Relaxed structures: amorphous SiO2/HfO2 with an oxide layer of 75% Be and 25% Na

Each slab has the added oxide between SiO2 below and HfO2 above. Learned potentials melted, quenched and relaxed it. DFT then relaxed only its middle, for up to 12 steps.

A slab (Be6Hf24Na2O103Si24), relaxed in r2SCAN:
159
Lattice="10.5 0 0 0 10.5 0 0 0 28" pbc="T T F"
O 7.792 6.409 5.444
O 9.318 0.576 5.558
O 4.4 3.028 5.634
O 6.5 4.325 5.597
O 5.131 6.697 5.552
O 0.735 9.336 5.582
O 9.634 3.344 5.728
O 1.735 3.892 5.819
O 2.828 7.731 5.841
O 7.236 1.981 5.883
O 10.344 5.91 5.935
Si 6.416 5.857 6.019
Si 8.843 1.992 6.218
Si 5.953 2.95 6.199
O 9.013 8.357 6.198
Si 0.259 4.372 6.338
Si 9.833 9.723 6.294
Si 9.035 6.769 6.4
Si 2.049 9.017 6.439
Si 3.193 3.701 6.547
O 2.794 10.474 6.547
Si 3.943 6.858 6.655
O 3.531 5.275 7.028
O 6.294 5.914 7.648
O 3.059 2.506 7.67
O 9.304 1.963 7.787
O 5.747 2.725 7.788
Si 2.815 0.906 7.899
O 4.352 7.884 7.891
O 1.593 8.544 7.922
O 9.842 10.011 7.894
O 0.318 4.396 7.966
O 8.743 6.346 7.972
Si 10.226 0.905 8.621
O 1.346 0.961 8.59
O 3.918 0.04 8.785
Si 7.461 5.685 8.75
O 7.516 4.09 9.067
Si 4.28 8.976 9.12
Si 6.305 3.007 9.263
O 1.535 6.393 9.297
Si 0.638 5.06 9.38
Si 1.645 7.99 9.419
O 5.735 8.987 9.848
O 6.89 1.723 10.044
O 4.999 3.501 10.108
O 1.533 3.943 10.117
O 6.988 6.391 10.11
O 3.057 8.461 10.073
O 9.921 0.908 10.216
O 0.395 8.597 10.212
O 9.835 5.384 10.314
O 4.331 5.998 10.664
O 8.297 8.694 10.824
Si 6.727 8.972 11.139
Si 5.836 6.371 11.23
Si 4.414 4.444 11.266
Si 9.815 8.595 11.39
Si 7.103 1.416 11.632
Si 1.549 3.62 11.695
Si 10.139 1.14 11.892
O 0.995 2.113 11.868
O 6.694 10.375 11.91
Si 9.808 5.619 11.95
O 8.626 1.777 12.115
O 3.147 3.854 12.068
O 6.11 7.732 12.059
O 5.773 4.983 12.153
O 10.029 7.226 12.239
O 10.146 9.941 12.313
O 0.597 4.715 12.465
O 6.247 2.374 12.579
O 8.392 5.209 12.554
Hf 7.228 3.842 13.516
O 10.35 1.228 13.826
Be 10.166 10.042 14.073
Na 6.273 6.931 14.628
Be 1.22 0.967 14.685
O 8.811 3.43 14.653
O 5.869 4.395 14.727
Be 9.705 2.223 14.824
O 5.972 9.188 14.793
O 8.884 9.545 14.796
O 1.129 9.896 14.771
Be 7.344 9.783 15.028
O 2.125 2.023 15.326
Be 3.332 1.343 15.983
O 10.109 2.072 16.303
O 3.56 10.339 16.256
O 3.78 7.801 16.398
Hf 1.979 8.917 16.383
O 0.382 4.736 16.534
O 3.744 4.976 16.493
O 0.224 7.778 16.502
O 7.275 10.348 16.525
O 7.213 2.605 16.585
O 7.399 5.167 16.552
O 7.425 7.836 16.596
Hf 5.627 4.034 16.732
Hf 5.354 9.29 16.688
O 4.068 2.4 16.836
Hf 2.165 3.79 16.84
Hf 8.963 3.892 16.813
Hf 9.017 9.037 16.894
O 1.137 10.288 17.529
Hf 3.788 6.534 18.024
O 5.375 0.391 18.084
Hf 7.293 1.27 18.053
Hf 0.135 1.35 18.117
Be 4.731 1.796 18.103
Hf 0.344 6.405 18.067
Hf 7.348 6.525 18.098
O 9.027 0.086 18.24
O 5.555 5.481 18.203
O 2.086 5.356 18.307
O 9.116 5.377 18.297
O 1.792 2.605 18.416
O 2.123 7.954 18.435
O 8.989 2.694 18.543
O 5.49 8.028 18.453
O 5.733 2.824 18.604
O 9.096 7.873 18.572
Na 3.095 10.488 18.669
O 0.299 1.513 20.203
O 3.797 1.514 20.203
O 7.298 1.514 20.204
O 0.299 6.764 20.195
O 3.8 6.765 20.194
O 7.301 6.765 20.196
O 0.3 4.04 20.392
O 3.796 4.04 20.39
O 7.298 4.041 20.392
O 0.299 9.291 20.392
O 3.804 9.293 20.391
O 7.302 9.294 20.389
Hf 2.047 2.922 20.685
Hf 5.547 2.925 20.682
Hf 9.048 2.925 20.683
Hf 2.051 8.177 20.675
Hf 5.552 8.177 20.675
Hf 9.05 8.176 20.678
Hf 0.3 0.26 21.786
Hf 3.802 0.26 21.785
Hf 7.301 0.261 21.786
Hf 0.3 5.512 21.78
Hf 3.798 5.513 21.778
Hf 7.299 5.513 21.78
O 2.048 6.805 22.147
O 5.55 6.808 22.15
O 2.047 1.553 22.16
O 5.545 1.557 22.158
O 9.051 1.555 22.158
O 2.05 4.363 22.209
O 5.547 4.367 22.204
O 9.048 4.365 22.207
O 9.052 6.806 22.152
O 2.052 9.611 22.205
O 5.554 9.613 22.207
O 9.048 9.612 22.21

A slab (Be6Hf24Na2O103Si24), relaxed in r2SCAN:
159
Lattice="10.5 0 0 0 10.5 0 0 0 28" pbc="T T F"
O 3.676 7.601 5.338
O 3.082 10.198 5.472
O 2.122 2.226 5.634
O 2.661 4.949 5.628
O 5.307 5.463 5.553
O 0.123 4.007 5.83
O 5.762 9.239 5.845
Si 3.829 6.07 5.935
Si 4.127 9.036 6.017
O 0.396 0.261 6.062
O 7.866 4.524 6.087
O 7.292 7.121 6.078
O 8.358 9.813 6.142
Si 1.979 0.696 6.21
O 8.884 2.026 6.188
Si 1.704 3.715 6.191
Si 6.698 5.622 6.434
Si 9.169 3.607 6.512
Si 7.172 8.71 6.511
Si 9.377 0.523 6.64
O 3.804 6.419 7.518
O 4.008 9.13 7.633
O 2.336 0.606 7.805
O 1.901 3.538 7.794
O 6.119 5.39 7.986
O 9.402 3.874 8.097
O 7.287 8.563 8.145
O 9.405 0.626 8.267
O 8.967 6.445 8.381
Si 3.455 10.267 8.629
Si 4.685 5.792 8.709
Si 9.754 5.168 9.002
O 0.86 5.498 9.054
Si 8.414 7.812 9.055
O 4.608 0.813 9.152
Si 2.055 4.365 9.157
O 3.619 4.748 9.318
O 9.656 8.827 9.345
Si 9.842 10.407 9.611
O 2.905 9.401 9.927
O 5.052 6.76 9.957
O 0.63 0.427 10.347
O 1.73 3.453 10.421
O 7.856 7.458 10.512
O 9.372 4.827 10.551
Si 4.881 1.28 10.685
O 6.491 1.264 10.775
O 8.873 0.529 10.88
O 4.248 2.66 11.076
Si 3.378 9.343 11.461
Be 10.292 0.85 11.612
Si 4.891 6.611 11.57
O 4.468 -0.001 11.656
Si 7.489 0.496 11.741
Si 1.673 2.931 11.925
O 3.873 7.865 11.996
O 2.087 1.398 12.137
Si 9.756 4.48 12.102
O 4.516 5.185 12.11
Si 7.575 7.858 12.051
O 7.221 9.451 12.099
O 0.009 2.972 12.156
Be 4.508 3.614 12.245
O 6.23 7.024 12.393
O 0.344 5.513 12.804
O 2.322 9.425 12.753
O 10.448 0.17 12.988
O 7.631 1.322 13.121
O 2.498 3.765 13.05
O 8.479 4.629 13.06
O 8.705 7.509 13.118
Si 1.523 0.324 13.211
O 5.471 3.025 13.326
Na 6.308 5.017 13.606
Be 3.14 8.165 13.735
Si 6.421 1.981 14.039
O 2.509 6.871 14.157
Hf 1.737 5.154 14.27
Na 8.809 9.563 14.406
O 5.551 0.663 14.478
Hf 9.062 6.043 14.518
O 1.913 0.818 14.643
O 3.999 8.912 14.856
O 6.647 8.727 15.024
O 10.493 4.445 15.091
Si 5.4 9.719 15.133
O 7.141 2.674 15.311
O 7.274 6.114 15.274
O 10.037 7.484 15.605
Be 6.433 7.317 15.65
Be 1.688 0.794 16.056
O 5.199 7.089 16.622
O 1.988 4.8 16.654
O 5.139 10.003 16.758
O 9.311 9.978 16.756
Hf 0.236 3.694 16.947
O 8.926 4.869 16.934
O 2.01 9.984 16.88
O 2.02 7.443 16.957
Hf 0.272 8.571 17.041
O 1.377 1.92 17.095
Hf 7.402 3.434 17.096
Hf 3.73 8.404 17.12
O 5.435 4.12 17.283
O 9.262 2.366 17.556
Be 4.249 3.415 18.042
O 6.943 1.737 18.058
Hf 8.849 0.529 18.327
O 3.942 1.894 18.314
Hf 2.036 5.92 18.358
Hf 5.519 5.936 18.356
O 7.198 7.061 18.366
Hf 5.527 0.474 18.477
Hf 2.17 0.708 18.526
Hf 8.822 6.06 18.547
O 0.002 7.223 18.491
O 3.8 7.067 18.688
O 0.365 4.583 18.829
O 3.627 4.535 18.932
O 3.693 9.799 18.884
O 0.279 10.179 18.906
O 7.299 4.562 18.968
O 7.221 9.9 18.958
O 1.984 0.535 20.573
O 5.484 0.537 20.567
O 8.975 0.537 20.57
O 1.986 5.786 20.578
O 5.488 5.789 20.579
O 8.977 5.787 20.581
O 1.988 3.257 20.766
O 5.485 3.26 20.771
O 8.983 3.261 20.769
O 1.987 8.507 20.769
O 5.49 8.507 20.772
O 8.986 8.507 20.769
Hf 0.237 4.374 21.058
Hf 3.737 4.374 21.06
Hf 7.234 4.377 21.063
Hf 0.236 9.622 21.054
Hf 3.739 9.621 21.053
Hf 7.236 9.623 21.053
Hf 1.986 1.785 22.156
Hf 5.485 1.783 22.156
Hf 8.982 1.786 22.155
Hf 1.987 7.037 22.161
Hf 5.488 7.036 22.166
Hf 8.986 7.037 22.165
O 0.229 0.49 22.526
O 3.738 0.487 22.526
O 7.231 0.49 22.527
O 0.237 5.74 22.533
O 3.737 5.739 22.535
O 7.234 5.74 22.543
O 0.237 2.93 22.578
O 3.734 2.929 22.585
O 7.234 2.932 22.585
O 0.237 8.183 22.584
O 3.737 8.182 22.583
O 7.239 8.185 22.588

A slab (Be6Hf24Na2O103Si24), relaxed in r2SCAN:
159
Lattice="10.5 0 0 0 10.5 0 0 0 28" pbc="T T F"
O 2.317 4.683 5.34
O 4.77 3.497 5.534
O 10.159 4.002 5.503
O 4.715 6.122 5.611
O 7.372 3.883 5.893
Si 3.841 4.795 5.933
O 1.594 2.268 6.114
Si 1.159 3.825 6.129
O 6.919 7.622 6.145
O 6.469 1.469 6.366
Si 6.066 3.047 6.417
O 2.811 0.039 6.487
Si 8.874 3.632 6.454
O 8.157 9.908 6.487
Si 5.41 7.195 6.621
O 8.982 2.022 6.748
O 4.389 8.449 6.689
O 9.612 7.793 6.901
Si 7.846 0.887 7.043
Si 8.081 8.376 7.028
Si 2.26 1.358 7.263
Si 3.17 9.232 7.38
O 3.602 4.779 7.532
O 1.856 8.238 7.546
O 1.033 4.197 7.716
O 8.996 4.578 7.777
O 5.712 3.369 7.989
Si 0.318 7.854 8.022
O 3.384 2.216 8.075
O 5.585 6.609 8.136
O 1.217 0.791 8.366
Si 4.162 3.597 8.474
O 7.768 0.681 8.629
Si 10.361 4.846 8.63
O 7.567 8.204 8.588
O 0.245 6.421 8.796
O 3.718 9.927 8.756
O 10.392 9.069 8.998
Si 6.301 7.5 9.312
Si 0.282 0.142 9.476
O 9.895 1.481 9.693
O 5.555 8.774 9.912
Si 4.69 10.109 10.026
O 5.62 0.942 10.058
Si 7.239 1.125 10.084
O 4.107 3.691 10.083
O 10.117 4.092 10.063
O 7.743 2.685 10.313
Si 9.357 2.732 10.552
O 6.414 6.549 10.612
O 0.69 10.351 11.022
O 7.981 0.208 11.176
Be 0.872 8.855 11.425
O 3.884 10.105 11.419
O 2.149 8.093 11.564
Si 4.297 3.899 11.679
O 4.237 5.501 11.865
Si 5.515 6.506 11.984
O 9.627 2.303 12.127
O 9.952 8.618 12.181
Si 3.432 8.767 12.273
O 5.723 3.445 12.353
O 4.811 7.884 12.399
Hf 9.482 0.212 12.508
O 3.077 3.175 12.506
O 10.22 6.093 13.028
O 6.554 5.888 13.067
Si 10.016 7.607 13.415
Be 9.506 3.111 13.532
Si 6.573 4.296 13.515
O 0.615 3.775 13.626
O 3.06 9.27 13.737
Si 2.141 3.204 13.838
O 8.108 3.882 13.786
O 8.073 10.144 13.774
O 0.488 10.382 13.937
Na 4.105 0.641 14.277
O 0.823 7.806 14.425
O 8.684 7.675 14.494
Be 1.703 9.315 14.452
Hf 0.903 5.646 14.635
O 2.213 1.853 14.703
O 2.613 4.444 14.843
O 9.553 2.09 14.886
O 5.681 4.26 14.86
Si 8.085 9.214 15.059
Be 8.4 6.25 15.273
O 9.65 5.349 15.58
Hf 0.563 0.938 15.684
O 6.629 8.849 15.654
O 2 9.859 15.974
O 9.269 9.742 16.052
Hf 9.133 3.455 16.389
O 7.364 6.038 16.395
O 0.705 3.013 16.647
O 1.655 6.104 16.558
Na 0.405 8.074 16.644
O 7.178 2.98 16.709
Hf 5.846 4.595 16.801
Hf 2.357 4.095 16.975
O 4.152 5.609 17.206
O 4.201 3.157 17.264
Hf 5.801 9.248 17.419
O 7.339 0.096 17.479
O 4.438 0.327 17.635
O 0.425 0.171 17.681
Be 7.351 1.704 17.716
O 3.956 8.366 17.693
Hf 2.497 9.997 17.926
O 8.957 1.978 18.086
O 9.304 8.032 18.149
O 9.227 4.571 18.246
Hf 2.857 6.729 18.211
Hf 9.126 10.023 18.175
Hf 8.17 6.379 18.297
O 2.371 1.384 18.742
O 6.638 5.026 18.74
O 6.746 8.109 18.714
O 1.617 8.317 18.723
Hf 4.32 2.01 18.786
O 1.968 4.858 18.76
O 6.317 1.682 18.889
Be 8.979 3.226 19.005
O 2.964 3.097 20.377
O 8.215 3.094 20.38
O 2.96 6.604 20.375
O 8.212 6.593 20.379
O 2.966 10.095 20.373
O 8.217 10.088 20.381
O 0.439 3.097 20.569
O 5.691 3.095 20.574
O 0.435 6.597 20.569
O 5.686 6.595 20.571
O 0.44 10.096 20.568
O 5.691 10.095 20.573
Hf 1.556 1.346 20.858
Hf 6.806 1.344 20.866
Hf 1.553 4.848 20.859
Hf 6.803 4.847 20.865
Hf 1.555 8.347 20.857
Hf 6.805 8.345 20.864
Hf 4.219 3.094 21.961
Hf 9.471 3.094 21.962
Hf 4.216 6.596 21.959
Hf 9.469 6.595 21.961
Hf 4.219 10.094 21.958
Hf 9.474 10.092 21.96
O 2.928 1.347 22.33
O 8.18 1.347 22.336
O 8.178 4.847 22.335
O 2.924 4.85 22.33
O 8.178 8.344 22.337
O 2.927 8.351 22.331
O 0.12 1.344 22.381
O 5.368 1.344 22.387
O 0.118 4.846 22.384
O 5.365 4.846 22.387
O 0.12 8.345 22.384
O 5.367 8.343 22.387

A slab (Be6Hf24Na2O103Si24), relaxed in r2SCAN:
159
Lattice="10.5 0 0 0 10.5 0 0 0 28" pbc="T T F"
O 1.498 8.148 5.284
O 4.139 8.991 5.414
O 9.318 9.075 5.386
O 3.448 6.298 5.704
O 6.758 9.815 5.653
Si 2.994 7.885 5.887
Si 0.307 8.926 6.075
O 0.81 10.486 6.178
Si 5.265 9.789 6.34
Si 8.231 9.89 6.312
O 5.073 0.924 6.514
O 8.931 0.849 6.704
O 4.364 3.748 6.745
O 0.397 2.699 6.956
Si 3.603 5.219 6.965
Si 0.012 1.104 7.067
Si 4.455 2.186 7.351
O 2.082 4.79 7.395
O 2.952 1.601 7.55
O 2.825 8.132 7.495
O 10.45 8.149 7.493
O 5.263 8.869 7.717
O 8.076 9.159 7.745
Si 1.056 3.74 8.065
O 4.382 6.175 8.072
O 8.307 6.559 8.164
Si 9.045 8.014 8.323
Si 4.171 7.804 8.353
O 0.596 0.721 8.565
O 5.297 2.321 8.75
Si 2.056 1.378 8.883
O 6.665 4.502 8.865
O 10.365 4.466 8.871
Si 6.693 2.949 9.182
O 1.807 2.929 9.279
Si 7.582 5.795 9.448
O 7.779 2.024 9.702
O 9.291 8.47 9.842
O 4.043 8.125 9.865
O 2.834 0.473 9.962
O 6.755 6.919 10.255
Na 7.382 10.375 10.306
Si 10.01 4.338 10.501
O 8.566 5.08 10.491
O 0.826 9.769 11.011
Si 9.992 8.906 11.242
O 9.968 2.897 11.268
O 2.309 6.793 11.293
Si 3.615 7.692 11.354
Si 2.306 10.292 11.361
O 0.492 5.161 11.451
Si 6.35 7.536 11.75
O 6.163 9.142 11.758
O 4.844 6.905 12.002
O 10.332 7.572 12.016
O 3.221 9.12 11.989
O 8.889 9.771 12.02
Si 1.006 6.485 12.2
O 2.347 0.905 12.481
Si 9.753 2.728 12.897
O 7.314 7.072 12.942
O 3.236 3.234 13.062
O 8.262 3.368 13.143
Be 5.947 9.708 13.24
O 9.687 1.213 13.449
Si 3.353 1.623 13.527
O 0.508 3.503 13.649
Si 8.76 10.372 13.561
O 7.161 0.25 13.7
O 4.81 0.98 13.653
O 1.282 6.472 13.764
Si 2.041 3.402 14.197
Be 6.168 1.296 14.349
O 5.438 8.723 14.327
Si 7.628 3.629 14.644
O 9.249 9.312 14.642
O 6.788 4.982 14.696
O 2.369 1.902 14.825
Hf 6.508 6.947 14.777
Be 4.098 8.042 14.761
O 4.491 6.523 14.865
Be 1.421 7.5 14.941
Na 10.226 5.51 15.053
O 2.654 8.401 15.121
O 6.569 2.505 15.212
O 2.448 4.491 15.313
O 8.998 3.597 15.492
Be 3.704 5.426 15.538
O 0.491 7.5 16.184
O 7.697 7.244 16.365
Hf 9.308 8.782 16.643
O 3.603 0.016 16.867
O 7.807 10.079 16.896
O 4.178 5.154 16.984
O 0.589 2.382 17.116
O 3.981 2.627 17.127
O 0.518 4.902 17.145
Hf 2.37 8.998 17.118
O 0.491 9.983 17.052
O 7.533 4.567 17.322
Hf 5.713 3.639 17.379
Hf 9.437 3.599 17.428
O 4.275 8.075 17.433
Hf 2.221 3.541 17.472
Be 5.458 8.627 18.233
O 6.053 1.966 18.36
O 9.328 7.402 18.357
Hf 0.508 0.846 18.547
Hf 3.996 0.997 18.469
O 9.028 1.989 18.489
Hf 7.656 6.231 18.489
O 2.186 7.365 18.47
Hf 7.582 0.556 18.556
Hf 0.523 6.295 18.567
Hf 4.074 6.373 18.608
O 6.014 7.311 18.825
O 2.268 2.087 18.884
O 5.624 4.772 19.032
O 2.348 4.878 19.01
O 5.703 9.972 18.961
O 2.268 10.068 19.016
O 9.325 4.903 19.072
O 9.34 10.052 19.097
O 0.543 0.739 20.685
O 4.028 0.732 20.679
O 7.548 0.733 20.684
O 0.545 5.988 20.679
O 4.045 5.984 20.683
O 7.526 5.987 20.684
O 0.539 3.465 20.882
O 4.037 3.455 20.866
O 7.533 3.461 20.872
O 0.543 8.711 20.872
O 4.042 8.707 20.874
O 7.545 8.711 20.882
Hf 2.291 4.578 21.163
Hf 5.783 4.58 21.167
Hf 9.286 4.576 21.165
Hf 2.292 9.829 21.165
Hf 5.791 9.822 21.163
Hf 9.295 9.83 21.171
Hf 0.539 1.992 22.268
Hf 4.035 1.991 22.26
Hf 7.536 1.994 22.263
Hf 0.543 7.245 22.262
Hf 4.04 7.241 22.267
Hf 7.54 7.24 22.268
O 2.287 0.7 22.64
O 5.786 0.7 22.627
O 9.293 0.702 22.642
O 5.786 5.949 22.645
O 2.293 5.951 22.634
O 9.288 5.951 22.631
O 2.293 3.143 22.691
O 5.783 3.141 22.691
O 9.282 3.141 22.69
O 2.29 8.393 22.692
O 5.79 8.391 22.694
O 9.296 8.391 22.694

A slab (Be6Hf24Na2O103Si24), relaxed in r2SCAN:
159
Lattice="10.5 0 0 0 10.5 0 0 0 28" pbc="T T F"
O 9.98 6.447 5.282
O 8.835 9.25 5.303
O 1.002 4.284 5.628
O 8.344 1.584 5.71
Si 9.176 7.733 5.921
O 3.7 4.014 6.046
O 8.813 4.104 6.024
O 4.013 0.08 6.084
O 2.123 1.965 6.149
Si 10.143 5.045 6.123
O 7.734 7.048 6.113
O 5.351 8.254 6.077
Si 8.335 0.041 6.232
O 6.27 3.27 6.294
Si 7.845 2.907 6.545
Si 2.203 3.553 6.454
O 1.362 9.98 6.508
O 6.756 10.362 6.571
Si 2.582 0.539 6.736
O 5.545 5.747 6.664
Si 5.262 9.753 6.7
Si 6.294 7.138 6.794
Si 5.084 4.227 6.862
O 10.095 8.07 7.218
O 9.394 0.018 7.487
Si 0.196 9.522 7.573
O 10.331 5.324 7.725
O 1.98 3.914 8.042
O 7.871 2.614 8.16
O 2.798 0.661 8.336
O 6.611 7.559 8.341
O 4.989 9.603 8.287
O 4.756 4.007 8.432
Si 0.583 4.335 8.772
O 10.26 2.956 8.944
O 0.914 9.46 9.022
Si 5.906 8.696 9.298
Si 8.774 2.675 9.496
Si 2.103 10.478 9.64
Na 9.592 6.85 9.873
O 7.021 9.684 9.922
Si 4.726 4.46 9.97
O 0.907 5.205 10.063
O 6.135 5.211 10.126
O 8.496 4.073 10.273
O 8.568 1.329 10.365
O 5.154 7.791 10.373
O 3.3 9.784 10.45
O 3.635 5.602 10.598
O 1.356 0.945 10.684
O 4.536 3.182 10.923
Si 7.449 0.307 11.027
Si 7.36 4.861 11.135
Be 1.997 5.294 11.128
O 6.209 1.267 11.409
Si 4.392 6.901 11.492
O 7.959 6.213 11.715
Si 5.613 2.636 12.024
O 3.151 7.806 12.009
Si 3.527 9.432 12.05
O 6.808 3.733 12.154
Si 1.165 0.629 12.302
O 8.002 9.962 12.278
O 0.039 9.944 12.411
O 1.686 5.13 12.552
O 4.979 9.585 12.636
O 5.314 6.361 12.685
O 2.49 10.36 12.854
O 0.947 2.004 13.026
Na 9.588 5.355 13.113
Be 6.926 6.687 13.096
Si 9.226 9.719 13.343
O 4.924 2.496 13.462
Be 0.825 3.13 13.982
O 6.646 8.037 13.97
Be 5.791 9.629 13.967
Si 1.803 5.598 14.116
O 9.18 8.292 14.137
O 7.713 5.908 14.254
O 9.211 0.385 14.42
O 3.091 6.484 14.421
O 0.46 6.429 14.455
O 6.378 0.61 14.58
O 9.961 3.453 14.679
Si 5.751 2.115 14.815
O 1.772 4.099 14.898
Hf 4.785 7.233 14.945
Be 7.842 7.485 14.855
O 7.051 3.113 15.015
Be 10.31 7.634 15.109
O 4.981 9.227 15.306
Hf 8.793 1.909 15.521
O 5.405 5.496 15.798
Hf 7.376 5.06 16.064
O 4.863 1.978 16.163
O 7.625 7.121 16.453
Hf 0.476 3.782 16.583
O 10.266 7.954 16.558
Hf 5.739 0.021 16.714
O 0.148 1.673 16.664
O 4.013 7.336 16.828
O 7.553 1.207 16.924
O 8.851 3.735 16.95
O 0.71 5.456 17.377
O 3.978 0.003 17.664
O 3.36 3.893 17.717
Hf 4.565 5.509 17.724
O 6.407 4.29 17.789
O 6.225 9.171 18.047
Hf 3.886 2.082 18.234
Hf 0.574 7.367 18.182
O 1.741 9.201 18.206
Hf 0.369 0.355 18.288
Hf 7.952 8.152 18.292
Hf 7.571 2.65 18.4
Hf 3.713 8.55 18.422
O 9.438 9.449 18.465
O 2.095 1.441 18.807
O 5.815 1.651 18.8
O 2.546 6.809 18.811
O 9.29 1.607 18.891
O 5.595 6.733 18.866
O 9.24 6.679 18.877
O 0.524 2.781 20.453
O 4.023 2.78 20.457
O 7.527 2.784 20.459
O 0.529 8.03 20.466
O 4.038 8.034 20.464
O 7.533 8.035 20.469
O 0.529 0.256 20.648
O 4.029 0.258 20.654
O 7.529 0.261 20.66
O 0.529 5.51 20.652
O 4.029 5.51 20.652
O 7.529 5.511 20.659
Hf 2.278 1.375 20.938
Hf 5.778 1.376 20.945
Hf 9.28 1.376 20.942
Hf 2.28 6.626 20.947
Hf 5.78 6.627 20.951
Hf 9.28 6.629 20.952
Hf 0.527 4.039 22.036
Hf 4.025 4.04 22.038
Hf 7.527 4.041 22.043
Hf 0.531 9.294 22.044
Hf 4.03 9.292 22.046
Hf 7.531 9.293 22.05
O 2.276 2.75 22.407
O 5.776 2.75 22.412
O 9.278 2.752 22.41
O 2.283 8.001 22.416
O 5.781 8.003 22.42
O 9.281 8.002 22.424
O 2.278 5.19 22.467
O 5.775 5.189 22.474
O 9.28 5.191 22.472
O 2.277 10.443 22.469
O 5.777 10.443 22.474
O 9.284 10.444 22.471

A slab (Be6Hf24Na2O103Si24), relaxed in r2SCAN:
159
Lattice="10.5 0 0 0 10.5 0 0 0 28" pbc="T T F"
O 6.786 10.088 5.383
O 1.712 0.873 5.512
O 9.535 0.22 5.588
O 4.285 0.281 5.576
O 4.627 8.132 5.643
O 7.779 2.079 5.943
O 3.583 2.873 5.935
O 4.343 5.45 5.89
O 2.183 6.984 5.958
Si 5.308 9.598 5.994
Si 8.001 0.454 6.121
Si 3.167 1.306 6.144
Si 0.483 0.132 6.323
O 9.868 6.897 6.268
Si 3.774 6.914 6.354
O 8.024 4.979 6.534
O 0.832 9.074 6.597
Si 4.42 4.039 6.718
Si 0.841 7.464 6.746
Si 7.532 3.424 6.866
O 5.934 3.531 6.925
Si 8.569 6.41 7.157
O 7.524 7.674 7.399
O 5.565 9.463 7.591
O 3.092 1.121 7.749
O 7.997 10.326 7.65
O 0.487 0.898 7.77
O 3.866 6.94 7.999
O 8.294 2.97 8.218
O 3.903 4.361 8.232
Si 7.041 9.083 8.152
O 1.005 6.893 8.27
Si 1.804 0.98 8.715
O 9.058 6.115 8.667
Si 3.947 5.738 9.105
Si 10.406 6.473 9.43
Si 7.657 3.085 9.649
O 1.832 10.15 9.642
O 1.94 2.233 9.742
O 6.854 4.459 9.689
O 6.701 9.293 9.762
O 6.586 1.897 9.905
O 2.728 5.669 10.155
O 5.134 6.064 10.184
O 0.293 5.123 10.284
O 7.626 6.974 10.521
O 10.386 7.697 10.476
Si 6.693 5.776 10.621
O 4.04 9.261 10.631
O 8.703 3.125 10.884
Si 5.626 9.385 10.989
Si 2.599 9.892 11.043
O 4.34 2.631 11.096
Si 2.734 2.366 11.156
Si 1.632 5.126 11.194
Si 5.769 1.887 11.302
Be 1.029 7.658 11.404
O 5.62 0.355 11.741
O 2.66 0.852 11.84
O 2.034 3.683 11.832
Na 8.475 8.234 11.927
O 1.796 8.83 11.967
O 7.208 5.049 12.213
O 6.037 8.441 12.215
Si 7.966 3.573 12.253
O 1.439 6.379 12.275
O 6.692 2.567 12.464
O 9.125 3.555 13.372
Be 7.031 5.666 13.843
Na 4.161 0.189 13.988
O 5.443 5.87 14.016
Hf 1.954 7.676 13.977
O 3.756 8.391 13.957
O 7.699 7.154 14.054
Hf 5.647 7.919 14.08
O 3.935 3.491 14.192
Be 4.147 5.037 14.254
O 1.317 9.557 14.537
O 2.889 5.886 14.707
O 2.059 1.65 14.909
Si 8.766 3.502 14.96
O 7.588 4.662 15.079
Be 8.615 7.824 15.099
O 8.102 1.99 15.164
O 5.97 9.605 15.185
Si 3.255 2.68 15.377
O 0.593 6.923 15.356
O 8.611 9.373 15.358
Si 1.347 0.301 15.531
Be 8.781 0.46 15.585
O 9.963 3.825 15.993
O 10.339 0.631 16.108
O 4.375 1.617 16.067
Hf 1.824 5.797 16.44
O 2.72 3.769 16.522
O 5.755 7.245 16.528
Hf 6.459 2.188 16.614
O 5.457 3.987 16.588
O 8.318 7.21 16.581
Hf 6.993 9.034 16.772
O 2.296 10.391 16.817
O 2.702 7.595 16.868
Hf 6.856 5.493 17.034
O 7.856 0.533 17.119
O 7.738 3.482 17.532
Be 1.957 8.943 17.518
O 0.286 5.643 17.905
O 0.378 8.923 17.944
Hf 9.629 3.889 18.023
O 5.361 9.349 17.993
Hf 9.666 0.153 18.077
Hf 3.976 0.466 18.076
Hf 9.623 7.302 18.149
Hf 4.332 7.435 18.106
Hf 4.124 3.883 18.152
O 5.559 1.847 18.319
O 10.081 2.04 18.446
O 2.959 5.569 18.456
O 5.461 5.641 18.475
O 8.271 5.667 18.594
O 8.318 8.994 18.579
O 2.981 2.147 18.657
O 2.984 9.115 18.722
O 4.114 0.347 20.25
O 9.364 0.345 20.248
O 9.365 3.846 20.247
O 4.115 7.349 20.249
O 9.364 7.345 20.247
O 4.114 3.85 20.251
O 1.587 0.348 20.445
O 6.835 0.346 20.443
O 1.586 3.846 20.446
O 6.837 3.845 20.444
O 1.587 7.348 20.444
O 6.835 7.345 20.443
Hf 2.699 2.097 20.734
Hf 7.949 2.096 20.73
Hf 2.699 5.599 20.734
Hf 7.95 5.596 20.73
Hf 2.7 9.098 20.733
Hf 7.949 9.096 20.73
Hf 0.113 0.345 21.834
Hf 5.363 0.345 21.834
Hf 0.112 3.845 21.833
Hf 5.364 3.846 21.835
Hf 0.112 7.345 21.833
Hf 5.363 7.345 21.834
O 4.065 2.099 22.208
O 9.315 2.099 22.205
O 4.065 5.602 22.209
O 9.315 5.597 22.206
O 4.066 9.099 22.209
O 9.315 9.097 22.205
O 1.257 2.095 22.257
O 6.508 2.095 22.256
O 1.256 5.596 22.256
O 6.508 5.595 22.255
O 1.257 9.096 22.257
O 6.508 9.095 22.253
